Relaxed surfaces of BaZn2O3 (Immm)

Miller indices refer to the conventional cell with roughly a = 3.6 Å, b = 4.4 Å, c = 10.7 Å. A slab's termination, or an adsorbate's site, needn't be the most stable one. Unless it was free, the lattice is the bulk crystal's, which may come from another functional.

A (011) slab (4 Ba, 12 O and 8 Zn atoms), relaxed in r2SCAN:
24
Lattice="5.9294 0 0 -2.1022 6.7408 0 0 0 23.7723" pbc="T T F"
Ba 3.712 6.683 8.204
O 3.223 0.925 8.676
O 2.219 4.446 8.857
Zn 2.113 2.499 9.18
Zn 0.905 5.815 9.316
O 0.316 1.788 9.851
O -0.87 5.439 9.958
Zn 4.441 1.449 10.571
Zn 3.384 4.693 10.657
O 3.012 2.74 11.047
O 2.017 6.233 11.042
Ba 0.498 3.828 11.819
Ba 1.585 0.52 11.953
O 5 1.608 12.725
O 3.893 4.856 12.73
Zn 2.527 6.395 13.115
Zn 3.571 2.898 13.201
O 0.851 5.649 13.814
O 1.767 2.559 13.921
Zn -0.924 5.274 14.456
Zn -0.03 1.849 14.592
O 3.691 6.643 14.915
O 4.79 3.423 15.096
Ba 2.199 4.406 15.569

A (011) slab with H added as an adsorbate (4 Ba, 1 H, 12 O and 8 Zn atoms, net moment 0.4 μB), relaxed in r2SCAN with the first 13 atoms held:
25
Lattice="5.9294 0 0 -2.1022 6.7408 0 0 0 23.7723" pbc="T T F"
Ba 3.712 6.683 6.954
O 3.223 0.925 7.426
O 2.219 4.446 7.607
Zn 2.113 2.499 7.93
Zn 0.905 5.815 8.066
O 0.316 1.788 8.601
O -0.87 5.439 8.708
Zn 4.441 1.449 9.321
Zn 3.384 4.693 9.407
O 3.012 2.74 9.797
O 2.017 6.233 9.792
Ba 0.498 3.828 10.569
Ba 1.585 0.52 10.703
O 5.011 1.655 11.577
O 3.927 4.815 11.575
Zn 3.497 2.883 11.851
Zn 2.508 6.406 11.883
O 0.806 5.668 12.54
O 1.791 2.59 12.709
Zn -0.948 5.365 13.268
Zn 0.11 1.759 13.39
O 3.601 6.618 13.71
O -0.667 3.51 14.194
Ba 2.035 4.524 14.415
H -0.918 3.397 15.128

A (011) slab with H added as an adsorbate (4 Ba, 1 H, 12 O and 8 Zn atoms, net moment 0.3 μB), relaxed in r2SCAN with the first 13 atoms held:
25
Lattice="5.9294 0 0 -2.1022 6.7408 0 0 0 23.7723" pbc="T T F"
Ba 3.712 6.683 6.954
O 3.223 0.925 7.426
O 2.219 4.446 7.607
Zn 2.113 2.499 7.93
Zn 0.905 5.815 8.066
O 0.316 1.788 8.601
O -0.87 5.439 8.708
Zn 4.441 1.449 9.321
Zn 3.384 4.693 9.407
O 3.012 2.74 9.797
O 2.017 6.233 9.792
Ba 0.498 3.828 10.569
Ba 1.585 0.52 10.703
O 3.979 4.914 11.448
O 5.035 1.616 11.528
Zn 2.54 6.369 11.848
Zn 3.66 3.008 11.933
O 0.903 5.576 12.614
O 1.886 2.431 12.839
Zn -0.882 5.285 13.276
H 2.227 1.724 13.411
Zn -0.369 1.77 13.579
O 3.663 6.609 13.715
O 4.611 3.428 13.835
Ba 2.26 4.587 14.567

A (011) slab (4 Ba, 12 O and 8 Zn atoms), relaxed in r2SCAN with the first 13 atoms held:
24
Lattice="5.9294 0 0 -2.1022 6.7408 0 0 0 23.7723" pbc="T T F"
Ba 3.712 6.683 6.954
O 3.223 0.925 7.426
O 2.219 4.446 7.607
Zn 2.113 2.499 7.93
Zn 0.905 5.815 8.066
O 0.316 1.788 8.601
O -0.87 5.439 8.708
Zn 4.441 1.449 9.321
Zn 3.384 4.693 9.407
O 3.012 2.74 9.797
O 2.017 6.233 9.792
Ba 0.498 3.828 10.569
Ba 1.585 0.52 10.703
O 5.006 1.651 11.502
O 3.907 4.817 11.51
Zn 3.526 2.89 11.839
Zn 2.528 6.413 11.902
O 0.818 5.694 12.502
O 1.821 2.534 12.643
Zn -0.955 5.263 13.252
Zn -0.01 1.863 13.383
O 3.679 6.662 13.627
O -0.645 3.549 14.111
Ba 1.96 4.38 14.327
